Relaxed crystal structures

CaB2C6 (Cccm), relaxed in r2SCAN:
{"group": "Cccm", "cell": {"a": 5.186, "b": 8.959, "c": 8.921}, "sites": [["Ca", "4e", 0.25, 0.25, 0], ["B", "8h", 0, 0.3346, 0.25], ["C", "8h", 0, 0.1611, 0.25], ["C", "16m", 0.2417, 0.0803, 0.2516]]}
